Relaxed structures: Pnma CaZrO3(010) on Fm-3m CaF2(110)

2 cells of CaZrO3(010) on 3 of CaF2(110), with [001] along [001]; the film is strained by −0.2% and −2.6% in the plane and +1.0% along its normal. The learned potential PET-MAD placed the film on the substrate, for up to three pairs of terminations. DFT then relaxed up to 6 Å on each side of the interface, with the rest of the substrate held and the rest of the film rigid, and the same atoms of each slab alone.

The interface (50 Ca, 60 F, 60 O and 20 Zr atoms), relaxed in r2SCAN+rVV10:
190
Lattice="0 5.4269 0 -11.5121 0 0 0 0 51.2" pbc="T T F"
F -11.509 1.426 6.654
F -7.672 1.426 6.654
F -3.835 1.426 6.654
F -11.509 4 6.662
F -7.671 4 6.662
F -3.834 4 6.662
Ca -9.591 2.713 6.842
Ca -5.753 2.713 6.842
Ca -1.916 2.713 6.842
Ca -11.511 0 8.513
Ca -7.673 0 8.513
Ca -3.836 0 8.513
F -9.591 1.349 8.617
F -5.754 1.349 8.617
F -1.917 1.349 8.617
F -9.591 4.078 8.618
F -5.754 4.078 8.618
F -1.916 4.078 8.618
F -11.511 1.355 10.5
F -7.673 1.355 10.5
F -3.836 1.355 10.5
Ca -9.593 2.713 10.536
Ca -5.755 2.713 10.536
Ca -1.918 2.713 10.536
F -7.674 4.071 10.501
F -3.836 4.071 10.501
F 0.001 4.071 10.501
Ca -7.675 0 12.43
Ca -3.837 0 12.43
Ca 0 0 12.43
F -9.593 1.357 12.43
F -5.756 1.357 12.43
F -1.919 1.357 12.43
F -9.593 4.07 12.43
F -5.756 4.07 12.43
F -1.919 4.07 12.43
F -7.675 1.357 14.349
F -3.837 1.357 14.349
F 0 1.357 14.349
Ca -9.593 2.713 14.349
Ca -5.756 2.713 14.349
Ca -1.919 2.713 14.349
F -7.675 4.07 14.349
F -3.837 4.07 14.349
F 0 4.07 14.349
Ca -7.675 0 16.267
Ca -3.837 0 16.267
Ca 0 0 16.267
F -9.593 1.357 16.267
F -5.756 1.357 16.267
F -1.919 1.357 16.267
F -9.593 4.07 16.267
F -5.756 4.07 16.267
F -1.919 4.07 16.267
F -7.675 1.357 18.186
F -3.837 1.357 18.186
F 0 1.357 18.186
Ca -9.593 2.713 18.186
Ca -5.756 2.713 18.186
Ca -1.919 2.713 18.186
F -7.675 4.07 18.186
F -3.837 4.07 18.186
F 0 4.07 18.186
Ca -7.666 0.035 20.072
Ca -0.026 0.032 20.083
F -9.591 1.396 20.06
F -5.662 1.363 20.139
F -9.587 4.135 20.072
F -5.73 4.055 20.08
F -1.937 4.075 20.074
Ca -3.829 5.324 20.13
F -2.04 1.39 20.241
F -7.569 4.115 21.905
F -0.075 4.105 21.894
F -11.378 1.482 21.971
F -7.771 1.464 21.957
Ca -5.842 2.676 22.035
Ca -9.575 2.874 22.012
F -3.822 3.698 22.022
Ca -1.816 2.651 22.225
F -5.362 0.588 22.812
F -2.183 0.482 22.998
F -9.54 4.518 23.482
Ca -11.463 0.119 23.717
Ca -7.571 0.105 23.741
Ca -3.932 4.744 24.145
F -9.439 1.694 24.175
F -6.227 3.65 24.238
F -0.931 3.551 24.343
F -3.558 2.44 24.479
O -5.34 0.319 25.786
O -8.208 5.283 25.934
O -11.234 0.362 25.96
O -2.62 5.198 25.974
Zr -9.449 1.408 26.378
Zr -3.664 1.469 26.433
Zr -6.513 4.205 26.468
Zr -0.845 4.158 26.466
O -7.836 2.615 26.86
O -10.716 3.007 26.904
O -2.07 2.571 27.031
O -4.952 3.016 26.989
Ca -9.154 4.037 28.326
O -9.661 0.853 28.367
O -3.978 0.863 28.402
Ca -0.491 1.546 28.383
Ca -6.298 1.586 28.377
Ca -3.403 4.08 28.404
O -6.791 4.775 28.4
O -1.069 4.763 28.414
O -7.728 2.514 29.942
O -10.595 3.118 29.936
O -1.951 2.479 29.982
O -4.842 3.131 29.977
Zr -9.463 1.451 30.415
Zr -3.712 1.453 30.419
Zr -6.585 4.174 30.439
Zr -0.83 4.156 30.43
O -11.19 0.403 30.89
O -5.444 0.409 30.911
O -8.309 5.228 30.912
O -2.568 5.205 30.891
Ca -6.913 1.367 32.433
Ca -1.157 1.367 32.433
O -9.229 2.032 32.434
O -3.473 2.032 32.434
O -6.34 3.587 32.435
O -0.584 3.587 32.435
Ca -9.784 4.251 32.435
Ca -4.029 4.251 32.435
O -11.207 0.413 33.989
O -5.451 0.413 33.989
O -8.33 5.215 33.985
O -2.574 5.215 33.985
Zr -9.467 1.459 34.455
Zr -3.711 1.459 34.455
Zr -6.591 4.172 34.454
Zr -0.835 4.172 34.454
O -7.729 2.503 34.92
O -1.973 2.503 34.92
O -10.607 3.129 34.925
O -4.851 3.129 34.925
O -9.704 0.887 36.474
O -3.948 0.887 36.474
Ca -6.266 1.549 36.473
Ca -0.51 1.549 36.473
Ca -9.152 4.094 36.474
Ca -3.396 4.094 36.474
O -6.841 4.757 36.474
O -1.085 4.757 36.474
O -7.728 2.503 38.028
O -1.972 2.503 38.028
O -10.606 3.128 38.024
O -4.85 3.128 38.024
Zr -9.468 1.459 38.493
Zr -3.712 1.459 38.493
Zr -6.589 4.171 38.494
Zr -0.833 4.171 38.494
O -11.206 0.413 38.961
O -5.45 0.413 38.961
O -8.328 5.216 38.964
O -2.571 5.216 38.964
Ca -6.92 1.383 40.495
Ca -1.164 1.383 40.495
O -9.223 2.033 40.495
O -3.467 2.033 40.495
O -6.345 3.599 40.495
O -0.589 3.599 40.495
Ca -9.799 4.248 40.498
Ca -4.042 4.248 40.498
O -11.287 0.475 42.127
O -5.53 0.475 42.127
O -8.408 5.158 42.125
O -2.651 5.158 42.125
Zr -9.462 1.478 42.549
Zr -3.705 1.478 42.549
Zr -6.585 4.153 42.549
Zr -0.829 4.153 42.549
O -7.693 2.448 42.974
O -1.937 2.448 42.974
O -10.572 3.183 42.978
O -4.816 3.183 42.978
Ca -6.225 1.353 44.356
Ca -0.469 1.353 44.356
Ca -9.102 4.278 44.361
Ca -3.346 4.278 44.361
O -9.758 0.958 44.511
O -4.002 0.958 44.511
O -6.878 4.673 44.511
O -1.121 4.673 44.511

The strained slab of Pnma CaZrO3(010) alone (20 Ca, 60 O and 20 Zr atoms), relaxed in r2SCAN+rVV10:
100
Lattice="0 5.4269 0 -11.5121 0 0 0 0 32" pbc="T T F"
O -11.232 0.455 6.736
O -5.476 0.455 6.736
O -8.354 5.176 6.738
O -2.598 5.176 6.738
Zr -9.439 1.329 7.216
Zr -3.683 1.329 7.216
Zr -6.56 4.302 7.216
Zr -0.804 4.302 7.216
O -7.849 2.598 7.598
O -2.093 2.598 7.598
O -10.728 3.032 7.597
O -4.972 3.032 7.597
Ca -6.286 1.624 9.036
Ca -0.53 1.624 9.036
Ca -9.164 4.008 9.034
Ca -3.407 4.008 9.034
O -9.684 0.842 9.144
O -3.927 0.842 9.144
O -6.805 4.79 9.144
O -1.049 4.79 9.144
O -7.73 2.518 10.671
O -1.974 2.518 10.671
O -10.608 3.115 10.667
O -4.852 3.115 10.667
Zr -9.467 1.459 11.171
Zr -3.71 1.459 11.171
Zr -6.586 4.173 11.172
Zr -0.83 4.173 11.172
O -11.171 0.392 11.664
O -5.415 0.392 11.664
O -8.291 5.242 11.665
O -2.535 5.242 11.665
Ca -6.904 1.374 13.171
Ca -1.148 1.374 13.171
O -9.221 2.039 13.172
O -3.465 2.039 13.172
O -6.331 3.594 13.173
O -0.575 3.594 13.173
Ca -9.776 4.258 13.173
Ca -4.02 4.258 13.173
O -11.199 0.421 14.727
O -5.443 0.421 14.727
O -8.322 5.222 14.722
O -2.566 5.222 14.722
Zr -9.459 1.466 15.192
Zr -3.703 1.466 15.192
Zr -6.582 4.18 15.191
Zr -0.827 4.18 15.191
O -7.72 2.51 15.658
O -1.964 2.51 15.658
O -10.598 3.136 15.662
O -4.843 3.136 15.662
O -9.695 0.894 17.211
O -3.939 0.894 17.211
Ca -6.257 1.556 17.21
Ca -0.501 1.556 17.21
Ca -9.144 4.101 17.212
Ca -3.388 4.101 17.212
O -6.833 4.764 17.212
O -1.077 4.764 17.212
O -7.719 2.51 18.765
O -1.963 2.51 18.765
O -10.598 3.135 18.761
O -4.842 3.135 18.761
Zr -9.459 1.466 19.23
Zr -3.703 1.466 19.23
Zr -6.581 4.178 19.231
Zr -0.825 4.178 19.231
O -11.197 0.42 19.699
O -5.441 0.42 19.699
O -8.319 5.223 19.702
O -2.563 5.223 19.702
Ca -6.912 1.39 21.233
Ca -1.156 1.39 21.233
O -9.215 2.04 21.233
O -3.459 2.04 21.233
O -6.336 3.606 21.232
O -0.58 3.606 21.232
Ca -9.79 4.255 21.236
Ca -4.034 4.255 21.236
O -11.278 0.482 22.864
O -5.522 0.482 22.864
O -8.399 5.165 22.863
O -2.643 5.165 22.863
Zr -9.453 1.485 23.287
Zr -3.697 1.485 23.287
Zr -6.576 4.16 23.287
Zr -0.82 4.16 23.287
O -7.685 2.455 23.711
O -1.929 2.455 23.711
O -10.564 3.19 23.716
O -4.808 3.19 23.716
Ca -6.216 1.36 25.094
Ca -0.46 1.36 25.094
Ca -9.093 4.285 25.098
Ca -3.337 4.285 25.098
O -9.75 0.965 25.248
O -3.994 0.965 25.248
O -6.869 4.68 25.249
O -1.113 4.68 25.249

The interface (50 Ca, 60 F, 60 O and 20 Zr atoms), relaxed in r2SCAN+rVV10:
190
Lattice="0 5.4269 0 -11.5121 0 0 0 0 51.2" pbc="T T F"
F -11.509 1.426 6.539
F -7.672 1.426 6.539
F -3.835 1.426 6.539
F -11.509 4 6.547
F -7.671 4 6.547
F -3.834 4 6.547
Ca -9.591 2.713 6.726
Ca -5.753 2.713 6.726
Ca -1.916 2.713 6.726
Ca -11.511 0 8.398
Ca -7.673 0 8.398
Ca -3.836 0 8.398
F -9.591 1.349 8.501
F -5.754 1.349 8.501
F -1.917 1.349 8.501
F -9.591 4.078 8.502
F -5.754 4.078 8.502
F -1.916 4.078 8.502
F -11.511 1.355 10.384
F -7.673 1.355 10.384
F -3.836 1.355 10.384
Ca -9.593 2.713 10.42
Ca -5.755 2.713 10.42
Ca -1.918 2.713 10.42
F -7.674 4.071 10.385
F -3.836 4.071 10.385
F 0.001 4.071 10.385
Ca -7.675 0 12.314
Ca -3.837 0 12.314
Ca 0 0 12.314
F -9.593 1.357 12.314
F -5.756 1.357 12.314
F -1.919 1.357 12.314
F -9.593 4.07 12.314
F -5.756 4.07 12.314
F -1.919 4.07 12.314
F -7.675 1.357 14.233
F -3.837 1.357 14.233
F 0 1.357 14.233
Ca -9.593 2.713 14.233
Ca -5.756 2.713 14.233
Ca -1.919 2.713 14.233
F -7.675 4.07 14.233
F -3.837 4.07 14.233
F 0 4.07 14.233
Ca -7.675 0 16.151
Ca -3.837 0 16.151
Ca 0 0 16.151
F -9.593 1.357 16.151
F -5.756 1.357 16.151
F -1.919 1.357 16.151
F -9.593 4.07 16.151
F -5.756 4.07 16.151
F -1.919 4.07 16.151
F -7.675 1.357 18.07
F -3.837 1.357 18.07
F 0 1.357 18.07
Ca -9.593 2.713 18.07
Ca -5.756 2.713 18.07
Ca -1.919 2.713 18.07
F -7.675 4.07 18.07
F -3.837 4.07 18.07
F 0 4.07 18.07
Ca -11.499 0.018 19.955
F -5.756 1.329 19.999
F -9.63 1.373 19.984
F -1.875 1.378 19.989
F -5.776 4.038 20.011
F -9.546 4.067 20
F -1.94 4.095 19.983
Ca -7.676 5.416 19.99
Ca -3.844 5.42 19.989
F -11.461 4.176 21.81
F -7.811 1.266 21.872
F -3.722 1.329 21.872
Ca -1.91 2.799 21.909
F -3.901 4.013 21.918
F -11.484 1.499 21.968
Ca -5.757 2.576 21.954
Ca -9.581 2.748 21.959
F -7.652 3.96 21.996
F -5.779 0.926 23.433
F -1.771 4.243 23.649
Ca -0.064 0.254 23.763
Ca -3.793 5.322 23.762
F -9.934 4.13 23.916
Ca -7.661 5.173 23.854
F -2.069 1.487 23.956
F -5.687 3.799 24.096
F -9.135 1.469 24.18
O -11.5 0.708 26.053
O -8.35 4.652 26.135
O -3.141 4.822 26.097
O -5.868 0.859 26.215
Ca -2.216 1.46 26.219
Ca -10.643 4.036 26.197
Ca -8.035 1.496 26.302
Ca -5.32 4.107 26.318
O -0.892 3.083 27.451
O -9.548 2.496 27.622
O -3.76 2.458 27.601
O -6.641 3.065 27.802
Zr -11.262 1.393 28.038
Zr -2.638 4.159 28.002
Zr -5.46 1.376 28.113
Zr -8.319 4.168 28.156
O -1.538 0.425 28.493
O -10.15 5.144 28.497
O -4.398 5.114 28.621
O -7.278 0.411 28.658
Ca -2.926 1.344 30.14
O -11.042 1.967 30.091
O -2.349 3.576 30.087
Ca -0.072 4.211 30.126
Ca -8.719 1.343 30.18
O -5.211 1.996 30.162
O -8.157 3.536 30.159
Ca -5.812 4.18 30.176
O -7.23 0.366 31.677
O -1.474 0.366 31.677
O -10.109 5.168 31.673
O -4.353 5.168 31.673
Zr -11.246 1.412 32.143
Zr -5.49 1.412 32.143
Zr -8.37 4.125 32.142
Zr -2.614 4.125 32.142
O -9.508 2.456 32.608
O -3.752 2.456 32.608
O -6.63 3.082 32.613
O -0.874 3.082 32.613
O -11.482 0.84 34.162
O -5.726 0.84 34.162
Ca -8.045 1.502 34.161
Ca -2.289 1.502 34.161
Ca -10.931 4.047 34.162
Ca -5.175 4.047 34.162
O -8.62 4.71 34.162
O -2.864 4.71 34.162
O -9.506 2.456 35.716
O -3.75 2.456 35.716
O -6.629 3.081 35.712
O -0.873 3.081 35.712
Zr -11.247 1.411 36.181
Zr -5.491 1.411 36.181
Zr -8.368 4.124 36.182
Zr -2.612 4.124 36.182
O -7.229 0.366 36.649
O -1.473 0.366 36.649
O -10.106 5.169 36.653
O -4.35 5.169 36.653
Ca -8.691 1.32 38.2
Ca -2.936 1.32 38.2
O -11.008 1.984 38.201
O -5.252 1.984 38.201
O -8.118 3.54 38.202
O -2.362 3.54 38.202
Ca -5.807 4.204 38.202
Ca -0.051 4.204 38.202
O -7.23 0.366 39.756
O -1.474 0.366 39.756
O -10.109 5.168 39.751
O -4.353 5.168 39.751
Zr -11.257 1.411 40.211
Zr -5.501 1.411 40.211
Zr -8.378 4.12 40.209
Zr -2.622 4.12 40.209
O -9.521 2.462 40.705
O -3.764 2.462 40.705
O -6.642 3.071 40.708
O -0.886 3.071 40.708
O -11.479 0.798 42.234
O -5.723 0.798 42.234
O -8.603 4.733 42.234
O -2.846 4.733 42.234
Ca -8.073 1.562 42.33
Ca -2.317 1.562 42.33
Ca -10.951 3.97 42.333
Ca -5.195 3.97 42.333
O -9.632 2.538 43.783
O -3.876 2.538 43.783
O -6.754 2.989 43.783
O -0.998 2.989 43.783
Zr -11.227 1.282 44.163
Zr -5.471 1.282 44.163
Zr -8.348 4.248 44.163
Zr -2.592 4.248 44.163
O -7.272 0.411 44.627
O -1.516 0.411 44.627
O -10.15 5.117 44.624
O -4.394 5.117 44.624

The strained slab of Pnma CaZrO3(010) alone (20 Ca, 60 O and 20 Zr atoms), relaxed in r2SCAN+rVV10:
100
Lattice="0 5.4269 0 -11.5121 0 0 0 0 32" pbc="T T F"
O -5.773 0.905 6.751
O -0.018 0.911 6.752
O -8.655 4.639 6.752
O -2.893 4.639 6.751
Ca -7.992 1.316 6.901
Ca -2.237 1.317 6.902
Ca -10.873 4.233 6.9
Ca -5.112 4.229 6.902
O -9.461 2.403 8.283
O -3.709 2.408 8.278
O -6.587 3.139 8.276
O -0.828 3.143 8.283
Zr -11.233 1.435 8.711
Zr -5.478 1.434 8.71
Zr -8.357 4.112 8.709
Zr -2.599 4.113 8.711
O -7.299 0.429 9.14
O -1.544 0.432 9.14
O -10.178 5.116 9.139
O -4.421 5.117 9.139
Ca -8.696 1.336 10.763
Ca -2.94 1.336 10.765
O -11.002 1.992 10.757
O -5.247 1.992 10.757
O -8.123 3.556 10.757
O -2.368 3.555 10.757
Ca -5.819 4.211 10.762
Ca -0.062 4.21 10.762
O -7.227 0.371 12.302
O -1.471 0.371 12.302
O -10.106 5.173 12.297
O -4.35 5.173 12.297
Zr -11.243 1.417 12.767
Zr -5.487 1.417 12.767
Zr -8.367 4.13 12.766
Zr -2.611 4.13 12.766
O -9.505 2.461 13.232
O -3.749 2.461 13.232
O -6.627 3.087 13.237
O -0.871 3.087 13.237
O -11.479 0.845 14.786
O -5.723 0.845 14.786
Ca -8.042 1.507 14.785
Ca -2.286 1.507 14.785
Ca -10.928 4.051 14.786
Ca -5.172 4.051 14.786
O -8.617 4.714 14.786
O -2.861 4.714 14.786
O -9.504 2.46 16.34
O -3.748 2.46 16.34
O -6.626 3.086 16.336
O -0.87 3.086 16.336
Zr -11.244 1.416 16.805
Zr -5.488 1.416 16.805
Zr -8.365 4.128 16.806
Zr -2.609 4.128 16.806
O -7.226 0.371 17.273
O -1.47 0.371 17.273
O -10.103 5.174 17.277
O -4.347 5.174 17.277
Ca -8.689 1.325 18.824
Ca -2.933 1.325 18.824
O -11.005 1.989 18.825
O -5.249 1.989 18.825
O -8.116 3.545 18.826
O -2.36 3.545 18.826
Ca -5.804 4.208 18.826
Ca -0.048 4.208 18.826
O -7.227 0.371 20.38
O -1.471 0.371 20.38
O -10.106 5.173 20.375
O -4.35 5.173 20.375
Zr -11.254 1.416 20.835
Zr -5.498 1.416 20.835
Zr -8.375 4.125 20.833
Zr -2.619 4.125 20.833
O -9.518 2.467 21.329
O -3.762 2.467 21.329
O -6.639 3.076 21.332
O -0.883 3.076 21.332
O -11.476 0.803 22.858
O -5.72 0.803 22.858
O -8.6 4.738 22.858
O -2.844 4.738 22.858
Ca -8.07 1.567 22.954
Ca -2.314 1.567 22.954
Ca -10.948 3.975 22.957
Ca -5.192 3.975 22.957
O -9.629 2.543 24.407
O -3.873 2.543 24.407
O -6.751 2.993 24.407
O -0.995 2.993 24.407
Zr -11.224 1.286 24.787
Zr -5.468 1.286 24.787
Zr -8.345 4.252 24.787
Zr -2.589 4.252 24.787
O -10.147 5.122 25.248
O -4.391 5.122 25.248
O -7.269 0.416 25.252
O -1.513 0.416 25.252
